Relaxed surfaces of ClNa2BH4 (P-3m1)

Miller indices refer to the conventional cell with roughly a = 4.1 Å, c = 13.2 Å. A slab's termination, or an adsorbate's site, needn't be the most stable one. Unless it was free, the lattice is the bulk crystal's, which may come from another functional.

A (10-13) slab (24 B, 24 Cl, 96 H and 48 Na atoms), relaxed in r2SCAN+rVV10 with the first 70 atoms held:
192
Lattice="8.1589 0 0 2.0397 16.9998 0 0 0 31.3933" pbc="T T F"
H 4.079 8.837 12.911
H 8.159 8.837 12.911
Cl 2.04 12.595 12.934
Cl 6.119 12.595 12.934
H 4.079 16.352 12.957
H 8.159 16.352 12.957
H 2.04 6.089 13.772
H 6.119 6.089 13.772
Na 2.04 9.88 13.782
Na 6.119 9.88 13.782
B 4.079 15.94 14.096
B 8.159 15.94 14.096
Na 4.079 1.019 14.247
Na 8.159 1.019 14.247
Cl 2.04 2.993 14.316
Cl 6.119 2.993 14.316
H 1.046 7.707 14.328
H 3.033 7.707 14.328
H 5.126 7.707 14.328
H 7.113 7.707 14.328
H 3.086 15.28 14.303
H 5.073 15.28 14.303
H 7.165 15.28 14.303
H 9.152 15.28 14.303
Na 4.079 4.968 14.384
Na 8.159 4.968 14.384
B 2.04 7.046 14.535
B 6.119 7.046 14.535
Na 4.079 13.107 14.849
Na 8.159 13.107 14.849
H 4.079 16.897 14.859
H 8.159 16.897 14.859
H 2.04 6.634 15.674
H 6.119 6.634 15.674
Cl 4.079 10.392 15.697
Cl 8.159 10.392 15.697
H 2.04 14.15 15.72
H 6.119 14.15 15.72
H 4.079 3.887 16.534
H 8.159 3.887 16.534
Na 4.079 7.677 16.544
Na 8.159 7.677 16.544
B 2.04 13.738 16.858
B 6.119 13.738 16.858
Na 4.079 15.816 17.009
Na 8.159 15.816 17.009
Cl 4.079 0.791 17.078
Cl 8.159 0.791 17.078
Na 2.04 2.765 17.146
Na 6.119 2.765 17.146
H 0.994 5.504 17.09
H 3.086 5.504 17.09
H 5.073 5.504 17.09
H 7.165 5.504 17.09
H 3.033 13.077 17.065
H 5.126 13.077 17.065
H 7.113 13.077 17.065
H 9.205 13.077 17.065
B 4.079 4.844 17.297
B 8.159 4.844 17.297
Na 2.04 10.904 17.611
Na 6.119 10.904 17.611
H 2.04 14.694 17.621
H 6.119 14.694 17.621
H 4.079 4.431 18.436
H 8.159 4.431 18.436
Cl 2.04 8.189 18.459
Cl 6.119 8.189 18.459
H 4.079 11.947 18.482
H 8.159 11.947 18.482
H 2.075 4.361 7.436
Cl 2.264 16.433 7.64
H 6.058 4.219 7.79
H 5.997 11.91 7.769
H 1.896 11.973 7.783
H 5.785 2.267 7.875
H 2.959 2.69 8.04
H 0.946 2.838 8.03
B 1.999 3.417 8.209
B 5.972 3.265 8.548
Na 2.093 14.046 8.6
Na 8.146 5.09 8.655
Na 3.964 5.184 8.668
H 6.081 10.171 8.706
Na 6.119 13.878 8.704
Cl 6.087 7.143 8.843
Cl 1.987 7.2 8.843
H 2.027 10.258 8.774
B 5.666 11.31 8.781
B 1.586 11.392 8.81
Na 4.045 9.007 8.935
Na 8.122 9.042 8.939
H 4.447 11.322 8.862
H 8.524 11.37 8.895
Na 1.965 0.886 9.033
Na 6.55 0.634 9.15
H 7.001 3.157 9.2
H 5.041 3.398 9.319
H 2.026 3.86 9.363
H 6.139 11.837 9.787
H 2.045 11.965 9.797
H 4.051 0.184 10.106
H 8.312 1.822 10.237
Cl 8.142 14.624 10.237
Cl 4.132 14.557 10.314
H 3.734 2.055 10.733
B 4.249 0.992 11.013
H 7.707 0.163 11.144
H 4.021 8.182 11.066
H 8.079 8.206 11.06
Na 4.098 11.933 11.097
Na 8.198 11.972 11.105
H 5.451 1.123 11.166
B 0.241 1.154 11.25
H 1.4 0.846 11.446
Na 6.079 3.264 11.399
H 5.114 9.779 11.475
H 9.195 9.784 11.48
H 3.118 9.885 11.497
H 7.203 9.918 11.517
Na 1.96 3.219 11.552
Cl 4.019 5.126 11.626
Cl 8.118 5.124 11.584
Na 6.065 7.043 11.594
Na 1.982 7.057 11.594
B 4.085 9.192 11.75
B 8.161 9.207 11.755
H 3.765 0.552 12.043
Na 2.096 15.246 12.116
Na 6.137 15.305 12.088
H 7.99 1.85 12.167
H 2.208 1.934 19.226
Na 1.983 5.538 19.277
Na 6.101 5.479 19.305
H 6.434 3.232 19.351
B 4.078 11.577 19.639
B 8.153 11.592 19.643
Na 0.079 0.565 19.841
Na 2.097 13.727 19.799
Na 6.174 13.741 19.799
Cl 4.121 15.659 19.81
Cl 8.22 15.658 19.767
H 0.64 2.938 19.947
H 5.035 10.866 19.876
H 9.12 10.899 19.896
H 3.043 11 19.913
H 7.124 11.005 19.918
Na 4.12 0.52 19.994
B 1.798 2.63 20.143
H 4.747 2.661 20.228
H 2.492 3.621 20.249
Na 4.04 8.811 20.289
Na 8.141 8.851 20.296
H 4.159 12.578 20.334
H 8.218 12.602 20.327
B 5.949 2.792 20.381
H 6.464 1.729 20.661
Cl 8.106 6.227 21.08
H 1.887 1.962 21.156
Cl 4.097 6.16 21.157
H 6.148 3.6 21.288
H 2.035 8.819 21.596
H 6.099 8.947 21.607
H 2.054 16.923 22.031
H 5.158 0.386 22.074
H 3.198 0.627 22.194
Na 3.649 3.15 22.243
Na 8.234 2.898 22.361
H 3.714 9.414 22.498
H 7.792 9.462 22.531
Na 4.117 11.742 22.455
Na 8.193 11.777 22.459
Cl 6.152 13.641 22.55
B 2.494 9.392 22.583
B 6.573 9.474 22.613
H 2.052 10.526 22.62
Cl 2.092 13.584 22.551
Na 6.12 6.906 22.689
H 6.157 10.613 22.687
Na 8.275 15.6 22.725
Na 4.092 15.694 22.739
B 4.227 0.519 22.845
Na 1.987 6.738 22.793
B 8.2 0.367 23.185
H 1.093 0.946 23.364
H 7.239 1.094 23.353
H 4.413 1.518 23.519
H 2.183 8.811 23.61
H 6.241 8.874 23.625
H 6.18 16.565 23.604
Cl 1.816 4.351 23.753
H 2.005 16.423 23.957

A (11-20) slab (18 B, 18 Cl, 72 H and 36 Na atoms), relaxed in r2SCAN+rVV10 with the first 52 atoms held:
144
Lattice="7.0658 0 0 0 13.2914 0 0 0 33.1249" pbc="T T F"
H 0.604 2.952 13.529
H 4.137 2.952 13.477
H 2.929 10.339 13.477
H 6.462 10.339 13.529
Cl 3.533 0 14.523
Na 5.888 1.594 14.523
H 2.325 2.952 14.523
B 1.178 3.34 14.523
H 1.178 4.564 14.523
Na 5.888 5.059 14.523
Cl 3.533 6.646 14.523
Na 1.178 8.232 14.523
H 5.888 8.728 14.523
B 5.888 9.951 14.523
H 4.741 10.339 14.523
Na 1.178 11.697 14.523
H 0.604 2.952 15.516
H 6.462 10.339 15.516
H 4.137 2.952 15.569
H 2.929 10.339 15.569
Cl 0 0 16.562
Na 2.355 1.594 16.562
H 5.858 2.952 16.562
B 4.711 3.34 16.562
H 4.711 4.564 16.562
Na 2.355 5.059 16.562
Cl 0 6.646 16.562
Na 4.711 8.232 16.562
H 2.355 8.728 16.562
B 2.355 9.951 16.562
H 1.208 10.339 16.562
Na 4.711 11.697 16.562
H 0.604 2.952 17.609
H 4.137 2.952 17.556
H 2.929 10.339 17.556
H 6.462 10.339 17.609
Cl 3.533 0 18.602
Na 5.888 1.594 18.602
H 2.325 2.952 18.602
B 1.178 3.34 18.602
H 1.178 4.564 18.602
Na 5.888 5.059 18.602
Cl 3.533 6.646 18.602
Na 1.178 8.232 18.602
H 5.888 8.728 18.602
B 5.888 9.951 18.602
H 4.741 10.339 18.602
Na 1.178 11.697 18.602
H 0.604 2.952 19.596
H 4.137 2.952 19.648
H 2.929 10.339 19.648
H 6.462 10.339 19.596
H 5.083 3.584 7.324
H 1.983 9.708 7.324
H 3.116 3.358 7.585
H 3.95 9.933 7.585
B 4.234 3.251 8.112
B 2.832 10.04 8.112
H 4.384 2.073 8.429
H 2.682 11.218 8.429
Cl 0 0 8.61
Na 2.185 5.104 8.631
Na 4.88 8.187 8.631
Cl 0 6.646 8.652
Na 2.167 1.565 8.75
Na 4.899 11.726 8.75
H 4.257 3.937 9.132
H 2.809 9.355 9.132
H 0.325 3.45 9.424
H 6.741 9.842 9.424
H 2.173 3.529 10.192
H 4.893 9.763 10.192
Na 5.757 1.624 10.319
Na 1.309 11.667 10.319
B 1.005 3.31 10.436
B 6.061 9.981 10.436
Na 5.827 5.084 10.469
Cl 3.533 6.646 10.489
Na 1.239 8.207 10.469
Cl 3.533 0 10.621
H 0.914 2.155 10.812
H 6.151 11.136 10.812
H 0.626 4.047 11.319
H 6.44 9.244 11.319
H 3.926 3.056 11.494
H 3.14 10.235 11.494
H 5.747 2.855 12.299
H 1.319 10.437 12.299
B 4.641 3.336 12.439
B 2.425 9.955 12.439
H 4.745 4.554 12.498
Na 2.366 5.052 12.535
Cl 0 6.646 12.548
Na 4.7 8.239 12.535
H 2.32 8.737 12.498
Cl 0 0 12.609
Na 2.307 1.551 12.579
Na 4.758 11.74 12.579
Cl 0 0 20.516
Na 2.307 1.551 20.546
Na 4.758 11.74 20.546
H 4.745 4.554 20.627
Na 2.366 5.052 20.59
Cl 0 6.646 20.577
Na 4.7 8.239 20.59
H 2.32 8.737 20.627
B 4.641 3.336 20.685
B 2.425 9.955 20.685
H 5.747 2.855 20.826
H 1.319 10.437 20.826
H 3.926 3.056 21.631
H 3.14 10.235 21.631
H 0.626 4.047 21.806
H 6.44 9.244 21.806
H 0.914 2.155 22.312
H 6.151 11.136 22.312
Cl 3.533 0 22.504
Cl 3.533 6.646 22.636
B 1.005 3.31 22.689
Na 5.827 5.084 22.656
Na 1.239 8.207 22.656
B 6.061 9.981 22.689
Na 5.757 1.624 22.806
Na 1.309 11.667 22.806
H 2.173 3.529 22.933
H 4.893 9.763 22.933
H 0.325 3.45 23.701
H 6.741 9.842 23.701
H 4.257 3.937 23.993
H 2.809 9.355 23.993
Na 2.167 1.565 24.375
Na 4.899 11.726 24.375
Cl 0 0 24.515
Na 2.185 5.104 24.494
Cl 0 6.646 24.473
Na 4.88 8.187 24.494
H 4.384 2.073 24.696
H 2.682 11.218 24.696
B 4.234 3.251 25.012
B 2.832 10.04 25.012
H 3.116 3.358 25.54
H 3.95 9.933 25.54
H 5.083 3.584 25.801
H 1.983 9.708 25.801

A (01-12) slab (12 B, 12 Cl, 48 H and 24 Na atoms), relaxed in r2SCAN+rVV10 with the first 32 atoms held:
96
Lattice="4.0795 0 0 0 15.0528 0 0 0 33.9866" pbc="T T F"
Na 2.04 8.337 14.099
H 0.994 14.388 14.233
H 3.086 14.388 14.233
B 0 14.315 14.922
Na 2.04 1.356 15.142
H 0 6.491 15.114
Cl 0 3.317 15.434
H 0 8.452 15.371
Cl 2.04 10.843 15.434
H 0 13.234 15.496
Na 2.04 5.277 15.725
H 0 0.143 15.753
B 0 7.371 15.945
H 0.994 7.299 16.634
H 3.086 7.299 16.634
Na 2.04 13.35 16.769
Na 0 9.995 17.218
H 1.046 0.993 17.353
H 3.033 0.993 17.353
B 2.04 0.92 18.041
H 2.04 8.149 18.234
Na 0 3.015 18.261
H 2.04 10.11 18.49
Cl 2.04 4.975 18.553
Cl 0 12.501 18.553
H 2.04 14.892 18.616
Na 0 6.935 18.845
H 2.04 1.801 18.872
B 2.04 9.03 19.065
H 1.046 8.957 19.753
H 3.033 8.957 19.753
Na 0 15.008 19.888
H 0.993 10.923 7.851
H 3.086 10.923 7.851
Na 0 8.813 8.02
B 0 11.257 8.469
H 0 12.461 8.62
H 0 3.266 8.749
H 0 5.219 9.084
Na 2.04 13.398 9.177
Cl 2.04 7.834 9.301
Cl 0 0.229 9.366
Na 2.04 2.202 9.552
B 0 4.125 9.622
H 0 10.696 9.563
H 0.985 4.02 10.326
H 3.095 4.02 10.326
Na 2.04 10.175 10.716
Na 0 6.578 10.92
H 1.043 12.267 11.265
H 3.036 12.267 11.265
H 2.04 13.94 11.591
B 2.04 12.735 11.781
H 2.04 4.958 11.912
Na 0 14.942 12.092
H 2.04 6.898 12.266
Cl 2.04 1.789 12.415
Cl 0 9.286 12.364
Na 0 3.692 12.557
B 2.04 5.792 12.79
H 2.04 12.517 12.973
H 1.047 5.684 13.476
H 3.032 5.684 13.476
Na 0 11.709 13.705
Na 2.04 11.636 20.282
H 0.992 2.608 20.511
H 3.087 2.608 20.511
H 0 10.827 21.013
B 0 2.5 21.197
Na 2.04 4.6 21.43
Cl 0 6.502 21.571
Cl 2.04 14.059 21.623
H 0 1.394 21.721
Na 2.04 8.402 21.895
H 0 3.334 22.075
B 0 10.61 22.206
H 0 9.405 22.396
H 0.997 11.078 22.721
H 3.083 11.078 22.721
Na 2.04 1.714 23.067
Na 0 13.17 23.27
H 1.055 4.272 23.66
H 3.025 4.272 23.66
B 2.04 4.167 24.365
Na 0 6.09 24.435
H 2.04 12.649 24.424
Cl 2.04 8.062 24.62
Cl 0 0.458 24.685
Na 0 9.946 24.81
H 2.04 3.073 24.902
H 2.04 5.026 25.237
H 2.04 10.884 25.366
B 2.04 12.088 25.518
Na 2.04 14.531 25.967
H 1.047 12.422 26.135
H 3.033 12.422 26.135

A (10-10) slab (10 B, 10 Cl, 40 H and 20 Na atoms), relaxed in r2SCAN+rVV10 with the first 30 atoms held:
80
Lattice="4.0795 0 0 0 13.2914 0 0 0 34.8094" pbc="T T F"
H 1.046 10.339 14.476
H 3.033 10.339 14.476
Na 2.04 1.594 15.049
Na 2.04 5.059 15.049
H 2.04 8.728 15.049
B 2.04 9.951 15.049
H 0 2.952 15.08
B 0 3.34 16.227
H 0 4.564 16.227
Na 0 8.232 16.227
H 2.04 10.339 16.197
Na 0 11.697 16.227
H 0.994 2.952 16.801
H 3.086 2.952 16.801
Cl 2.04 0 17.405
Cl 2.04 6.646 17.405
H 0.994 10.339 18.009
H 3.086 10.339 18.009
Na 0 1.594 18.582
H 2.04 2.952 18.613
Na 0 5.059 18.582
H 0 8.728 18.582
B 0 9.951 18.582
H 0 10.339 19.73
B 2.04 3.34 19.76
H 2.04 4.564 19.76
Na 2.04 8.232 19.76
Na 2.04 11.697 19.76
H 1.046 2.952 20.334
H 3.033 2.952 20.334
H 1.056 10.283 7.594
H 3.023 10.283 7.594
H 2.04 8.568 7.721
B 2.04 9.751 8.059
Na 0 8.163 8.995
H 2.04 9.813 9.28
Na 0 11.444 9.281
Cl 2.04 6.513 10.335
Cl 2.04 13.155 10.416
H 0.993 10.342 11.139
H 3.087 10.342 11.139
H 2.04 3.085 11.263
H 0 8.639 11.266
Na 0 1.332 11.51
Na 0 5.159 11.578
B 0 9.817 11.588
B 2.04 3.254 12.48
Na 2.04 8.205 12.583
H 2.04 4.455 12.715
H 0 9.882 12.795
Na 2.04 11.627 12.76
H 1.052 2.766 12.986
H 3.028 2.766 12.986
Cl 0 6.619 13.9
Cl 0 13.246 13.922
Cl 0 0.045 20.888
Cl 0 6.672 20.91
H 1.052 10.526 21.824
H 3.028 10.526 21.824
Na 2.04 1.665 22.049
H 0 3.409 22.014
H 2.04 8.836 22.094
Na 2.04 5.086 22.227
B 2.04 10.037 22.329
B 0 3.474 23.222
Na 0 8.132 23.231
Na 0 11.959 23.299
H 0 4.652 23.543
H 2.04 10.206 23.546
H 0.993 2.949 23.67
H 3.087 2.949 23.67
Cl 2.04 0.137 24.394
Cl 2.04 6.779 24.474
Na 0 1.848 25.529
H 2.04 3.478 25.529
Na 0 5.128 25.815
B 2.04 3.54 26.751
H 2.04 4.724 27.088
H 1.056 3.008 27.215
H 3.023 3.008 27.215

A (10-11) slab (24 B, 24 Cl, 96 H and 48 Na atoms), relaxed in r2SCAN+rVV10 with the first 62 atoms held:
192
Lattice="8.1589 0 0 2.0397 13.7529 0 0 0 35.3061" pbc="T T F"
Na 2.04 9.792 14.398
Na 6.119 9.792 14.398
H 4.079 0.728 14.457
H 8.159 0.728 14.457
Na 2.04 2.772 14.969
Na 6.119 2.772 14.969
B 4.079 0.808 15.666
B 8.159 0.808 15.666
H 3.033 8.022 15.771
H 5.126 8.022 15.771
H 7.113 8.022 15.771
H 9.205 8.022 15.771
H 2.04 6.317 15.912
H 6.119 6.317 15.912
Cl 4.079 11.03 15.946
Cl 8.159 11.03 15.946
H 4.079 1.991 15.98
H 8.159 1.991 15.98
H 0.994 0.286 16.121
H 3.086 0.286 16.121
H 5.073 0.286 16.121
H 7.165 0.286 16.121
B 2.04 7.5 16.226
B 6.119 7.5 16.226
Na 4.079 5.536 16.922
Na 8.159 5.536 16.922
H 2.04 7.58 17.434
H 6.119 7.58 17.434
Na 2.04 12.268 17.494
Na 6.119 12.268 17.494
Cl 2.04 3.7 17.653
Cl 6.119 3.7 17.653
Na 4.079 8.885 17.813
Na 8.159 8.885 17.813
H 4.079 13.573 17.872
H 8.159 13.573 17.872
Na 4.079 1.864 18.384
Na 8.159 1.864 18.384
B 4.079 13.653 19.08
B 8.159 13.653 19.08
H 3.086 7.114 19.186
H 5.073 7.114 19.186
H 7.165 7.114 19.186
H 9.152 7.114 19.186
H 4.079 5.409 19.326
H 8.159 5.409 19.326
H 2.04 1.083 19.395
H 6.119 1.083 19.395
Cl 2.04 10.123 19.36
Cl 6.119 10.123 19.36
H 3.086 13.131 19.535
H 5.073 13.131 19.535
H 7.165 13.131 19.535
H 9.152 13.131 19.535
B 4.079 6.592 19.64
B 8.159 6.592 19.64
Na 2.04 4.628 20.337
Na 6.119 4.628 20.337
H 4.079 6.672 20.849
H 8.159 6.672 20.849
Na 4.079 11.361 20.908
Na 8.159 11.361 20.908
Cl 8.324 5.882 7.515
H 3.427 2.476 7.613
H 8.329 2.585 7.572
H 6.206 9.154 8.074
H 2.145 9.397 8.059
Na 6.559 4.092 8.242
Na 6.165 11.306 8.153
Na 2.022 11.565 8.158
H 4.307 4.13 8.317
Na 1.857 4.039 8.355
H 5.199 2.314 8.497
B 4.147 2.918 8.487
B 8.308 2.159 8.718
H 7.39 1.383 8.831
H 1.221 1.666 8.989
B 5.761 9.04 9.207
B 1.726 9.232 9.197
H 4.547 9.163 9.176
H 8.666 9.308 9.186
Cl 4.163 12.598 9.203
Cl 8.09 12.628 9.306
H 8.127 3.113 9.483
H 3.582 2.789 9.568
H 6.079 7.952 9.629
H 2.086 8.14 9.586
Na 8.189 7.1 9.826
H 6.224 9.897 9.957
H 2.167 10.093 9.957
Na 4.07 7.07 10.126
Na 4.041 0.595 10.211
Na 8.191 0.283 10.679
H 6.24 1.897 10.915
Cl 6.112 5.349 10.904
Cl 2.052 5.385 10.95
Na 4.189 10.595 11.139
H 2.154 2.342 11.212
Na 8.224 10.571 11.171
Na 4.096 3.611 11.672
Na 8.127 3.625 11.65
H 7.775 8.321 11.711
H 3.616 8.444 11.756
H 2.179 0.47 11.865
B 5.986 1.667 12.084
H 4.816 1.367 12.226
B 1.949 1.63 12.174
H 6.695 0.77 12.49
H 0.786 1.716 12.527
H 5.479 8.38 12.476
H 1.423 8.366 12.552
Cl 2.092 11.876 12.576
Cl 6.164 11.861 12.593
H 6.205 2.687 12.724
B 4.293 8.401 12.764
B 8.381 8.384 12.763
H 2.694 1.932 13.082
H 8.102 9.443 13.308
H 3.995 7.43 13.428
H 4.06 9.414 13.401
Na 6.104 6.342 13.522
H 8.061 7.471 13.495
Na 2.002 6.348 13.558
Na 4.122 13.165 14.038
Na 8.133 13.101 14.096
Cl 8.165 4.545 14.264
Cl 4.071 4.558 14.273
Cl 4.088 2.842 21.033
Cl 8.153 2.855 21.042
Na 2.065 8.052 21.21
Na 6.077 7.988 21.268
Na 6.157 1.052 21.748
Na 2.054 1.059 21.784
H 2.138 13.682 21.811
H 6.139 11.739 21.905
H 6.204 13.723 21.878
H 2.096 11.71 21.999
H 5.465 5.468 22.224
B 5.905 12.752 22.542
B 9.976 12.769 22.543
H 1.954 4.713 22.582
Cl 4.035 9.292 22.713
Cl 8.107 9.277 22.73
H 7.373 5.685 22.779
H 1.464 6.63 22.816
H 4.72 12.773 22.83
H 8.776 12.787 22.754
B 6.21 5.77 23.132
H 3.343 6.033 23.08
B 2.173 5.733 23.222
H 5.98 6.93 23.442
H 6.583 12.709 23.55
Na 4.063 3.789 23.634
H 2.423 12.832 23.596
Na 8.19 3.775 23.656
H 6.005 5.058 24.094
Na 1.974 10.582 24.136
Na 6.01 10.558 24.167
Cl 6.107 2.015 24.356
Cl 2.047 2.051 24.402
H 1.919 5.503 24.391
Na 8.127 7.117 24.627
Na 4.118 6.805 25.095
Na 4.089 0.33 25.181
H 8.032 11.06 25.349
H 3.975 11.256 25.349
Na 8.128 0.3 25.48
H 4.577 4.611 25.738
H 8.112 13.013 25.72
H 4.119 13.201 25.677
H 8.191 4.287 25.823
Cl 2.109 8.525 26
Cl 6.036 8.555 26.103
H 9.692 11.845 26.12
B 8.472 11.921 26.109
H 5.652 11.99 26.131
B 4.438 12.113 26.1
H 6.938 5.734 26.317
H 8.928 6.017 26.475
B 8.01 5.241 26.588
B 4.012 4.482 26.819
H 2.96 5.086 26.809
H 3.852 3.27 26.989
Na 6.302 3.362 26.951
Na 1.6 3.308 27.064
Na 8.177 9.588 27.148
Na 4.034 9.847 27.153
H 8.054 11.756 27.247
H 3.993 11.999 27.232
H 7.989 4.815 27.734
H 4.732 4.924 27.693
Cl 7.994 1.518 27.792

A (01-12) slab (12 B, 12 Cl, 48 H and 24 Na atoms), relaxed in r2SCAN+rVV10 with the first 32 atoms held:
96
Lattice="4.0795 0 0 0 15.0528 0 0 0 33.0875" pbc="T T F"
Na 2.04 8.337 13.649
H 0.994 14.388 13.784
H 3.086 14.388 13.784
B 0 14.315 14.472
Na 2.04 1.356 14.692
H 0 6.491 14.665
H 0 8.452 14.921
Cl 0 3.317 14.984
Cl 2.04 10.843 14.984
H 0 13.234 15.047
H 0 0.143 15.303
Na 2.04 5.277 15.276
B 0 7.371 15.496
H 0.994 7.299 16.184
H 3.086 7.299 16.184
Na 2.04 13.35 16.319
Na 0 9.995 16.769
H 1.046 0.993 16.903
H 3.033 0.993 16.903
B 2.04 0.92 17.592
Na 0 3.015 17.812
H 2.04 8.149 17.784
H 2.04 10.11 18.041
Cl 2.04 4.975 18.103
Cl 0 12.501 18.103
H 2.04 14.892 18.166
H 2.04 1.801 18.423
Na 0 6.935 18.395
B 2.04 9.03 18.615
H 1.046 8.957 19.304
H 3.033 8.957 19.304
Na 0 15.008 19.438
H 0 4.589 7.518
Na 2.04 5.321 7.74
H 0 12.171 7.652
H 0 2.636 7.798
H 0.985 10.453 7.814
H 3.095 10.453 7.814
B 0 11.054 8.173
B 0 3.702 8.377
Na 2.04 12.867 8.483
Cl 0 14.967 8.856
Na 2.04 1.671 8.988
H 0.973 3.827 9.095
H 3.107 3.827 9.095
Cl 2.04 7.457 9.05
H 0 11.2 9.391
Na 2.04 10.021 9.934
Na 0 6.859 10.701
H 1.047 12.676 10.678
H 3.033 12.676 10.678
H 2.04 4.884 11.286
B 2.04 12.633 11.368
Na 0 14.661 11.561
Cl 2.04 1.699 11.818
Cl 0 9.211 11.945
H 2.04 6.746 11.973
H 2.04 11.575 11.98
Na 0 3.511 12.172
H 2.04 13.552 12.161
B 2.04 5.572 12.301
H 1.053 5.359 12.97
H 3.026 5.359 12.97
Na 0 11.679 13.186
Na 2.04 11.665 19.901
H 0.986 2.933 20.117
H 3.093 2.933 20.117
B 0 2.719 20.786
Na 2.04 4.781 20.915
H 0 9.793 20.926
H 0 1.546 21.114
H 0 11.769 21.107
Cl 2.04 14.134 21.142
Cl 0 6.593 21.27
Na 2.04 8.683 21.527
B 0 10.712 21.719
H 0 3.408 21.801
Na 2.04 1.433 22.387
H 0.993 10.668 22.41
H 3.087 10.668 22.41
Na 0 13.324 23.153
H 2.04 12.144 23.696
Cl 0 0.835 24.037
H 1.067 4.465 23.992
H 3.012 4.465 23.992
Na 0 6.62 24.1
Cl 2.04 8.377 24.231
Na 0 10.478 24.604
B 2.04 4.589 24.71
B 2.04 12.29 24.915
Na 0 2.971 25.347
H 2.04 5.656 25.289
H 1.055 12.891 25.274
H 3.024 12.891 25.274
H 2.04 11.174 25.435
H 2.04 3.703 25.569
